Relaxed point defects in Zr5O2N (C2/c)

Each is one defect in a periodic cell, named by the atoms that it adds and removes. Nearby atoms may have rearranged, and its site needn't be the most stable one. Unless it was free, the lattice is the bulk crystal's, which may come from another functional.

One interstitial S atom (N8O16SZr40), relaxed in r2SCAN with the lattice free:
65
Lattice="3.0327 5.6538 -7.8475 6.0454 -0.0087 -15.7088 -8.0295 -0.0237 -7.8196" pbc="T T T"
Zr 0.784 3.782 -27.931
O 0.069 2.816 -26.008
O 2.987 5.602 -25.079
Zr 1.714 3.708 -24.733
Zr -0.722 1.81 -23.994
Zr 4.762 4.51 -23.982
Zr -0.2 4.694 -22.433
O -1.48 2.775 -22.077
O 4.004 5.591 -22.067
Zr 2.746 3.728 -21.628
O 1.464 5.604 -21.145
Zr 0.208 1.861 -20.843
Zr 5.739 4.694 -20.824
Zr 3.084 0.995 -20.146
Zr -2.22 3.77 -20.056
N 1.958 2.833 -19.687
N -3.364 5.621 -19.662
N 7.525 5.636 -19.679
Zr 0.748 4.649 -19.219
Zr 3.76 3.703 -18.502
Zr -1.768 0.871 -18.447
O -2.976 2.804 -18.162
O 2.547 5.591 -18.153
Zr 1.201 1.903 -17.743
Zr -4.2 4.669 -17.665
Zr 6.772 4.697 -17.719
O 5.524 2.764 -17.28
O -0.024 5.618 -17.197
Zr -1.285 3.704 -16.868
Zr 4.231 0.971 -16.735
O 2.261 0.862 -16.272
Zr -3.78 1.79 -16.166
Zr 1.746 4.61 -16.153
N 0.454 2.814 -15.68
N 6.038 5.623 -15.748
Zr -0.778 0.953 -15.289
Zr 4.795 3.773 -15.297
Zr -3.241 4.681 -14.56
Zr 2.252 1.915 -14.464
O -4.482 2.775 -14.24
O 1.039 5.583 -14.203
Zr 5.285 0.916 -13.759
Zr -0.276 3.724 -13.728
O 3.985 2.772 -13.278
O -1.591 5.608 -13.329
Zr 2.858 4.743 -13.102
Zr -2.805 1.853 -12.977
Zr 0.209 0.902 -12.235
N -1.069 2.73 -11.805
Zr 3.248 1.796 -11.369
Zr -2.28 4.627 -11.374
S 1.857 5.631 -11.018
Zr -4.743 0.882 -10.628
Zr 0.653 3.553 -10.577
Zr -1.81 1.825 -9.847
O 2.478 2.834 -9.38
Zr 1.187 0.86 -9.028
N -2.564 2.744 -7.876
N 3.038 5.641 -7.92
Zr -3.789 0.943 -7.447
Zr 1.771 3.775 -7.423
Zr -0.729 1.881 -6.739
Zr 2.261 0.914 -5.945
O 0.993 2.828 -5.467
Zr 0.352 1.879 -3.555
